Relaxed surfaces of CdSnO3 (R-3)

Miller indices refer to the conventional cell with roughly a = 5.5 Å, c = 15.0 Å. A slab's termination, or an adsorbate's site, needn't be the most stable one. Unless it was free, the lattice is the bulk crystal's, which may come from another functional.

A (0001) slab (6 Cd, 18 O and 6 Sn atoms), relaxed in r2SCAN:
30
Lattice="5.4759 0 0 -2.7379 4.7422 0 0 0 28.4269" pbc="T T F"
Cd 0 0 7.68
O 3.4 0.045 8.031
O 1.077 1.775 8.031
O 3.737 2.922 8.031
Sn 0 3.161 9.057
Sn 2.738 1.581 9.265
O -0.96 1.793 10.326
O 1.665 3.014 10.326
O -0.705 4.677 10.326
Cd 0 0 11.244
Cd 0 3.161 12.185
O 3.846 0.14 13.069
O 0.936 1.342 13.069
O 3.432 3.261 13.069
Sn 2.738 1.581 14.017
Sn 0 0 14.41
O 1.802 0.239 15.358
O 4.368 1.441 15.358
O 2.044 3.062 15.358
Cd 0 3.161 16.241
Cd 2.738 1.581 17.182
O 0.705 1.646 18.101
O -1.665 3.309 18.101
O 0.96 4.53 18.101
Sn 0 0 19.162
Sn 0 3.161 19.37
O -0.663 1.536 20.395
O 1.739 3.401 20.395
O -1.077 4.548 20.395
Cd 2.738 1.581 20.746
